Relaxed structures: amorphous Si58Mg37Zr5 oxynitride with 22% N

A learned potential made each cell by melting and quenching, and DFT then relaxed it at 0 K.

A cell of the glass, with its volume free (Mg16N14O49Si25Zr2), relaxed in r2SCAN+rVV10:
106
Lattice="10.7593 0 0 0 10.7593 0 0 0 10.7593" pbc="T T T"
O 1.695 10.469 0.096
O 9.166 4.145 0.23
O 0.683 8.212 0.264
O 4.671 10.143 0.335
Mg 4.608 4.477 0.542
Si 7.691 4.815 0.599
Mg 6.336 7.04 0.7
N 6.479 3.711 0.826
O 7.946 0.039 0.857
O 9.899 1.688 0.86
O 0.93 3.403 1.024
Si 7.796 9.199 0.985
Si 10.042 3.272 1.236
Si 1.595 9.156 1.247
Mg 1.18 1.183 1.339
O 10.297 6.251 1.326
N 3.148 8.368 1.36
O 5.825 1.276 1.713
O 4.765 6.124 1.654
O 9.071 8.524 1.801
N 7.683 5.921 1.927
O 6.514 8.737 1.87
Si 6.086 2.78 2.155
Si 9.041 6.85 2.166
Mg 4.53 10.743 2.221
O 4.463 3.394 2.4
Si 3.66 7.078 2.389
N 0.924 9.918 2.616
O 9.64 3.525 2.743
N 2.832 1.187 2.757
O 2.354 6.184 2.76
Si 3.372 2.691 3.463
Mg 6.291 5.183 3.487
N 6.956 3.117 3.59
Si 1.873 0.118 3.742
O 9.284 7.095 3.742
O 4.413 7.6 3.746
Mg 9.789 9.251 3.684
Mg 6.178 8.729 3.843
Si 8.6 3.091 3.934
N 2.251 3.742 4.134
Si 1.936 5.379 4.118
O 5.191 10.468 4.143
O 0.823 1.221 4.415
O 9.022 1.577 4.366
O 0.352 5.625 4.375
O 6.71 6.691 4.699
O 4.358 2.359 4.787
N 7.93 8.932 4.874
Si 8.215 7.282 5.035
O 9.069 4.084 5.136
N 2.573 10.059 5.064
O 4.98 4.866 5.173
Si 10.221 1.036 5.343
Mg 6.301 1.425 5.341
O 2.638 6.225 5.38
Si 4.211 10.129 5.427
Si 10.111 5.268 5.602
Zr 4.641 6.826 5.732
N 10.072 10.151 5.665
Mg 1.543 2.905 5.913
Si 4.637 3.494 5.99
O 4.862 8.796 6.115
N 9.12 6.497 6.246
Si 8.406 9.85 6.228
O 7.593 0.453 6.39
Mg 1.106 9.668 6.409
O 4.559 0.556 6.55
O 10.65 1.99 6.566
O 5.984 2.943 6.692
O 0.401 4.666 6.741
N 3.283 3.587 7.137
Mg 2.216 5.45 7.14
O 8.327 8.917 7.615
O 3.791 6.528 7.652
O 6.33 6.787 7.738
Mg 10.048 3.276 7.835
O 8.404 4.263 8.087
Si 4.476 0.603 8.169
Zr 8.312 6.177 8.246
O 0.822 9.474 8.286
O 2.873 0.406 8.508
Mg 6.813 3.129 8.526
Mg 6.56 8.799 8.631
Si 3.972 3.526 8.716
Si 5.03 6.355 8.752
O 5.643 10.481 8.782
O 4.788 2.066 8.936
Mg 9.716 9.034 9.027
O 0.571 3.224 9.194
N 5.076 4.705 9.165
Si 1.979 10.017 9.252
O 9.972 6.945 9.365
O 2.964 8.772 9.449
O 9.792 0.045 9.656
O 7.691 1.777 9.782
N 5.126 7.562 9.945
O 2.993 3.579 10.128
O 7.402 5.822 10.11
Si 1.401 3.964 10.28
O 1.321 5.608 10.277
O 7.77 8.576 10.264
Si 8.848 0.929 10.523
Mg 6.052 0.743 10.561
Si 4.091 8.703 10.623
Si 0.175 6.719 10.662

A cell of the glass, with its volume free (Mg14N12O44Si22Zr2), relaxed in r2SCAN+rVV10:
94
Lattice="10.5335 0 0 0 10.5335 0 0 0 10.5335" pbc="T T T"
O 1.398 4.808 0.005
Si 9.234 7.198 0.062
N 1.574 9.757 0.337
Si 3.124 10.232 0.771
Si 0.898 3.581 0.953
O 5.999 4.738 0.957
O 4.115 8.917 1.038
O 9.194 0.865 1.13
O 2.142 2.518 1.083
O 10.036 7.198 1.467
Mg 10.391 9.482 1.59
O 5.605 7.188 1.898
Zr 7.478 10.387 2.048
Si 6.29 5.731 2.165
O 3.052 0.334 2.299
N 0.153 3.899 2.379
Mg 9.779 5.665 2.627
Si 4.71 8.427 2.551
O 7.797 5.89 2.657
O 7.045 1.601 2.777
O 5.799 9.562 2.909
O 3.84 2.861 3.106
N 9.016 9.629 3.144
Si 2.897 1.558 3.331
O 5.45 5.133 3.476
O 3.677 7.907 3.651
O 1.366 1.837 3.764
Mg 5.486 2.015 3.757
Si 0.627 3.343 3.894
Mg 3.558 4.578 4.015
Mg 8.206 2.198 4.191
Mg 8.082 7.088 4.196
O 3.889 0.996 4.631
O 9.67 5.954 4.592
N 1.69 4.383 4.662
O 9.751 3.213 4.792
Si 8.929 9.819 4.834
O 6.587 3.204 4.903
Si 5.997 4.709 5.011
O 8.342 0.724 5.393
Mg 2.929 7.779 5.448
N 7.978 8.578 5.418
O 7.195 5.666 5.488
O 10.457 9.804 5.57
O 4.615 4.95 5.789
O 2.464 9.781 5.917
Si 3.856 0.174 6.036
Zr 9.01 4.778 5.977
Si 1.641 4.845 6.247
O 5.146 9.742 6.172
O 1.791 6.452 6.377
Si 1.031 10.357 6.57
O 1.202 1.453 6.701
Si 7.867 8.089 6.973
O 2.575 3.777 7.105
O 3.946 7.633 7.059
O 0.217 4.748 7.195
Mg 7.963 1.043 7.263
O 8.908 6.807 7.266
N 3.739 1.139 7.429
Si 5.166 8.597 7.397
Si 2.412 2.211 7.534
O 8.246 3.215 7.52
Mg 4.884 5.928 7.602
Mg 0.307 6.853 7.683
N 6.439 7.538 7.68
O 8.174 9.496 7.882
O 0.864 9.743 8.051
N 6.281 1.549 8.407
Si 7.026 3.054 8.685
N 6.241 4.551 8.736
O 4.997 9.569 8.739
Si 4.877 0.717 8.773
Mg 7.61 6.091 8.815
O 9.081 0.82 9.13
O 2.027 2.353 9.092
Mg 0.014 4.351 9.122
O 1.393 7.517 9.171
Si 0.889 9.018 9.54
Si 8.48 9.822 9.465
O 9.572 5.948 9.572
N 4.471 6.322 9.742
N 9.731 8.794 9.995
O 4.132 3.58 10.14
Si 5.183 4.848 10.057
Mg 2.55 6.327 10.12
O 7.834 2.866 10.159
N 3.952 0.876 10.288
Si 3.12 2.37 10.321
Mg 5.702 7.977 10.308
Si 9.071 1.868 10.427
O 10.35 2.885 10.389
O 7.604 7.175 10.48
O 7.235 9.818 10.518

A cell of the glass, with its volume free (Mg15N14O46Si24Zr2), relaxed in r2SCAN+rVV10:
101
Lattice="10.6474 0 0 0 10.6474 0 0 0 10.6474" pbc="T T T"
O 10.378 3.357 0.066
Mg 4.262 6.72 0.122
O 0.731 8.409 0.395
Si 5.118 3.369 0.478
Si 9.863 8.753 0.65
O 7.279 0.849 0.815
Si 2.659 1.977 0.924
N 4.442 1.88 0.963
O 6.686 3.393 0.992
O 1.819 0.507 1.072
N 4.339 4.759 1.178
O 5.158 9.99 1.236
O 8.988 7.486 1.321
Si 5.785 0.845 1.548
O 8.85 4.722 1.643
O 9.876 10.158 1.565
Mg 0.215 4.286 1.816
N 2.049 3.069 2.021
Mg 6.021 8.383 2.016
O 1.804 5.709 2.053
Si 0.629 0.129 2.2
Si 2.853 4.483 2.208
Si 7.517 4.015 2.262
O 4.552 7.12 2.341
Mg 8.405 0.996 2.592
Si 5.031 5.581 2.597
N 6.687 5.43 2.767
O 6.116 0.929 3.114
O 10.638 1.292 3.089
O 1.321 9.58 3.08
Zr 8.428 6.503 3.241
O 7.88 2.87 3.307
O 7.401 8.376 3.348
Mg 2.695 6.992 3.446
N 3.794 4.929 3.65
O 10.071 5.491 3.803
O 8.617 10.623 4.27
O 2.861 0.598 4.384
O 3.377 8.632 4.44
Si 2.235 9.756 4.431
Mg 6.413 2.301 4.535
Si 7.912 9.246 4.651
Mg 10.361 0.511 4.887
O 4.343 2.484 4.886
O 1.422 6.758 4.885
Si 4.183 4.119 5.111
O 5.836 4.307 5.099
Si 0.369 5.584 5.131
O 9.133 8.261 5.254
O 0.867 4.039 5.397
N 7.734 6.16 5.37
Mg 4.931 8.677 5.639
O 6.68 9.471 5.638
Si 3.513 1.329 5.692
O 1.186 9.778 5.673
Si 6.295 5.611 5.981
N 5.063 6.685 6.204
O 10.532 1.658 6.386
O 7.033 2.112 6.425
Si 8.73 7.062 6.385
Si 0.919 2.874 6.536
O 3.44 4.365 6.46
N 4.474 0.345 6.641
O 2.313 2 6.591
N 10.242 6.153 6.623
Mg 1.014 7.902 6.606
Mg 6.579 0.276 6.967
O 8.955 3.944 7.015
Si 7.637 3.147 7.48
O 6.508 4.559 7.477
O 2.385 6.798 7.506
Si 4.01 6.952 7.512
Mg 0.761 0.22 7.607
O 4.211 8.601 7.564
O 10.519 9.128 7.748
Si 10.006 4.913 7.835
N 8.166 7.706 7.848
O 8.196 10.542 7.936
Si 3.945 10.17 8.005
N 0.737 3.767 8.091
Mg 2.602 4.877 8.078
Si 8.996 9.166 8.285
O 2.451 10.383 8.55
N 4.374 5.925 8.842
Si 5.686 4.898 8.924
O 7.851 2.661 8.996
O 10.593 1.221 9.197
O 9.424 5.497 9.212
O 5.127 10.327 9.187
O 5.127 3.474 9.501
Si 0.61 2.647 9.565
Mg 8.456 0.81 9.717
O 6.902 5.34 9.894
Zr 7.917 7.186 9.925
O 2.196 2.478 10.039
N 8.892 9.13 9.979
Mg 8.522 4.065 10.307
Mg 1.979 9.554 10.263
O 3.592 8.539 10.412
Si 5.069 9.206 10.395
N 6.134 7.928 10.613

A cell of the glass, with its volume free (Mg15N12O47Si23Zr2), relaxed in r2SCAN+rVV10:
99
Lattice="10.5711 0 0 0 10.5711 0 0 0 10.5711" pbc="T T T"
Si 3.943 5.833 0.022
O 8.093 6.324 0.139
Si 6.712 5.419 0.169
O 5.474 6.518 0.262
O 6.569 9.386 0.31
N 2.904 7.058 0.465
Mg 4.782 8.571 0.534
O 9.837 0.46 0.639
Mg 8.161 2.805 0.728
O 4.233 4.384 0.694
N 9.5 8.483 0.803
N 0.011 6.024 0.916
Si 0.328 1.639 0.986
Si 0.629 4.455 0.993
O 1.815 9.299 1.006
Si 2.311 0.221 1.177
N 10.177 3.104 1.169
O 6.847 4.258 1.278
Si 9.192 6.895 1.272
O 3.903 0.312 1.534
Mg 8.019 9.905 1.601
Mg 1.306 7.555 1.685
O 7.549 1.352 1.796
O 1.318 1.088 2.269
O 1.612 4.402 2.382
O 4.902 8.332 2.37
Mg 5.104 4.039 2.574
O 8.658 6.721 2.811
O 3.731 2.408 2.9
Si 4.325 0.906 3.069
O 3.865 5.844 3.098
Si 7.454 1.09 3.392
Si 2.298 5.504 3.364
Si 4.857 7.183 3.408
Mg 1.885 2.618 3.538
O 5.82 0.957 3.628
O 6.215 6.304 3.589
O 1.483 6.875 3.555
N 8.204 10.169 3.6
Si 7.729 6.427 4.129
O 3.521 10.448 4.061
O 8.091 2.344 4.263
O 5.424 3.78 4.478
O 2.238 4.452 4.633
O 4.428 7.913 4.802
Si 8.54 9.362 5.013
N 8.183 5.071 5.094
O 7.814 7.797 5.068
O 1.45 1.741 5.233
Si 3.697 9.31 5.224
Mg 0.856 7.655 5.287
O 10.145 9.145 5.317
Si 7.876 3.324 5.551
O 2.203 8.984 5.729
Mg 0.963 10.483 5.822
Si 5.183 3.149 5.897
O 0.318 5.718 5.946
Si 1.783 4.909 6.124
O 3.939 2.064 6.18
O 7.785 10.009 6.3
Si 9.33 5.193 6.392
O 4.671 9.827 6.426
O 2.841 6.111 6.498
Si 2.299 2.183 6.569
N 6.662 2.596 6.554
Mg 6.267 8.614 6.577
N 9.211 3.497 6.716
O 5.412 6.78 6.996
O 4.768 4.276 7.059
N 1.848 3.676 7.196
Si 4.236 5.777 7.33
Mg 7.707 0.946 7.516
O 8.855 6.22 7.538
N 2.157 0.808 7.593
Mg 7.004 6.373 8.037
Zr 4.258 0.413 8.154
Si 9.461 3.061 8.385
O 10.39 1.698 8.486
Mg 6.139 3.16 8.547
O 6.87 8.206 8.462
O 6.267 0.147 8.551
O 1.011 6.785 8.665
Mg 1.519 4.884 8.795
Si 1.086 0.73 8.894
O 3.701 5.732 8.904
O 4.509 2.144 9.122
O 8.068 2.521 9.098
O 10.13 4.347 9.055
O 6.607 4.896 9.214
N 0.605 9.695 9.174
Mg 9.789 6.248 9.305
O 3.801 9.406 9.33
O 8.575 10.033 9.262
Si 7.03 9.507 9.357
Zr 2.118 8.184 9.501
Si 9.856 9.663 10.233
N 1.739 1.295 10.462
Mg 3.281 2.873 10.458
O 1.804 4.155 10.48

A cell of the glass, with its volume free (Mg15N14O46Si24Zr2), relaxed in r2SCAN+rVV10:
101
Lattice="10.7621 0 0 0 10.7621 0 0 0 10.7621" pbc="T T T"
O 4.104 2.697 0.308
O 10.468 4.261 0.401
O 9.68 6.69 0.352
N 6.159 9.53 0.397
O 8.797 10.335 0.363
Mg 8.746 1.567 0.487
O 4.835 6.567 0.49
O 6.927 2.138 0.812
O 2.335 7.555 0.865
N 1.558 2.235 1.031
Mg 6.373 7.517 1.158
O 3.685 9.916 1.226
Si 2.969 3.008 1.479
O 3.042 4.594 1.536
O 7.556 5.933 1.844
Si 9.043 6.746 1.822
Si 2.336 9.044 1.806
N 0.894 9.906 1.763
Si 6.631 2.801 2.225
O 9.498 1.104 2.318
O 8.57 8.234 2.25
O 5.681 4.13 2.351
Mg 9.713 9.833 2.426
Mg 2.623 6.185 2.477
Mg 5.763 10.299 2.512
Mg 1.012 1.106 2.558
O 5.808 8.296 2.839
O 3.216 2.116 2.86
N 8.133 3.368 2.855
O 5.747 1.64 3.032
N 9.552 5.823 3.189
N 2.957 8.367 3.233
Si 8.024 5.039 3.257
Si 9.181 2.18 3.484
Si 4.488 7.804 3.673
N 4.335 6.118 3.829
O 10.724 2.534 3.921
Si 5.359 4.798 3.88
Si 4.399 2.087 3.981
N 1.569 5.82 4.122
Mg 7.582 8.414 4.064
Si 10.71 5.892 4.447
O 6.792 10.292 4.374
N 6.892 5.248 4.518
N 9.381 9.782 4.611
O 8.372 1.606 4.752
N 4.557 3.586 4.781
Mg 1.837 7.944 4.874
O 4.138 0.905 5.01
O 10.613 7.429 5.039
O 4.89 8.531 5.097
Si 8.157 0.048 5.156
Si 0.354 3.193 5.419
O 1.955 3.247 5.39
O 10.32 4.638 5.44
Zr 2.952 5.095 5.436
O 7.648 7.465 5.691
Si 10.344 8.908 5.712
O 1.103 9.419 6.032
Mg 5.315 10.446 6.001
Si 6.894 6.139 6.076
O 2.942 7.141 6.25
Mg 3.716 2.23 6.55
Si 4.379 7.824 6.506
O 10.516 2.259 6.563
O 5.379 6.541 6.681
N 7.823 0.007 6.861
O 9.58 8.587 7.094
O 5.573 1.436 7.264
O 7.368 5.14 7.25
O 4.273 9.224 7.309
O 2.379 1.164 7.378
O 2.718 4.672 7.402
Mg 2.43 9.965 7.669
Si 7.095 1.289 7.77
Si 8.817 9.737 7.879
O 7.854 2.708 7.999
Zr 0.6 1.489 8.192
Si 7.418 4.207 8.572
O 9.923 10.684 8.557
Si 1.834 4.871 8.766
N 0.44 5.744 8.932
O 7.869 9.024 9.01
N 1.566 3.198 9.283
O 7.14 0.711 9.377
O 6.04 3.936 9.426
O 1.598 10.698 9.399
O 8.557 4.857 9.534
O 3.074 5.731 9.689
O 4.444 0.397 9.778
O 3.866 8.49 9.783
Si 10.031 5.432 10.034
Mg 2.789 1.383 10.066
Mg 5.648 1.992 10.066
O 10.308 1.81 10.185
Si 7.472 10.029 10.226
Si 3.474 7.085 10.517
Mg 0.043 10.365 10.488
Si 4.556 9.777 10.567
Si 0.587 2.995 10.673
Mg 4.63 4.65 10.739

A cell of the glass, with its volume free (Mg15N12O45Si22Zr2), relaxed in r2SCAN+rVV10:
96
Lattice="10.7466 0 0 0 10.7466 0 0 0 10.7466" pbc="T T T"
Si 5.837 8.467 0.13
N 5.947 10.16 0.369
Si 3.335 6.745 0.535
O 10.569 8.952 0.57
N 1.914 7.662 0.816
Mg 2.223 3.873 1.033
O 9.562 4.631 0.993
O 8.546 10.527 1.104
Mg 4.716 1.669 1.292
O 0.309 0.744 1.441
O 6.752 1.687 1.506
Mg 7.828 3.481 1.457
Si 5.038 4.648 1.485
O 6.402 7.823 1.529
Si 7.026 0.088 1.598
Si 10.023 10.153 1.582
O 3.997 3.419 1.689
N 4.305 6.163 1.893
O 6.346 4.428 2.398
Si 10.327 4.66 2.389
O 0.851 3.645 2.493
Zr 0.736 7.906 2.484
Si 5.37 7.253 2.713
O 4.327 0.599 2.873
O 10.692 6.171 2.88
N 10.052 9.366 3.08
Mg 0.608 1.806 3.248
N 6.83 10.137 3.167
O 9.112 4.09 3.344
N 4.435 8.528 3.41
Mg 7.86 8.287 3.575
Si 5.149 10.113 3.618
O 6.499 6.799 3.811
O 9.556 1.642 4.121
O 1.77 8.493 4.127
Mg 6.35 4.896 4.371
Mg 8.461 0.024 4.486
Si 8.958 3.085 4.624
Si 3.272 7.987 4.582
Mg 3.799 1.38 4.658
O 3.275 6.373 4.72
O 1.861 1.437 4.757
N 7.322 3.178 4.946
Mg 0.098 8.972 5.17
O 4.822 10.485 5.157
O 8.678 8.946 5.306
Si 6.5 2.006 5.714
O 9.847 3.681 5.846
O 7.323 0.675 5.993
O 5.169 4.954 6.016
N 4.925 2.264 6.102
O 3.462 8.349 6.172
Si 1.47 1.007 6.29
O 0.437 10.515 6.283
Zr 3.621 6.229 6.738
N 10.397 7.606 6.741
Si 8.897 8.341 6.834
Mg 4.154 10.019 6.909
Si 4.786 3.681 6.991
O 0.801 2.223 7.146
O 7.481 7.58 7.127
O 2.767 0.626 7.206
Si 10.216 3.138 7.33
O 3.346 4.156 7.578
O 1.819 6.189 7.707
Mg 7.34 10.543 7.693
O 8.957 2.202 7.864
O 8.963 9.589 7.899
O 5.059 6.896 7.98
Si 0.524 7.112 8.08
O 5.834 3.566 8.24
Mg 0.115 10.05 8.193
O 5.464 10.257 8.327
O 10.542 4.258 8.407
Si 6.594 7.075 8.379
O 1.241 8.537 8.849
O 7.282 5.686 8.892
Mg 1.799 4.49 8.978
Mg 2.677 1.402 9.095
O 7.197 1 9.286
Si 8.405 2.133 9.42
Si 6.535 4.334 9.474
O 1.005 0.3 9.582
N 10.596 6.698 9.611
O 6.798 8.094 9.63
Si 5.683 0.364 9.691
Mg 9.415 5.075 9.844
O 4.469 1.362 10.037
N 7.836 3.523 10.096
O 9.648 1.663 10.32
N 1.596 2.725 10.313
Si 0.735 7.934 10.34
Si 0.511 1.49 10.566
O 2.793 5.398 10.556
O 4.361 7.846 10.584
O 5.504 4.727 10.653
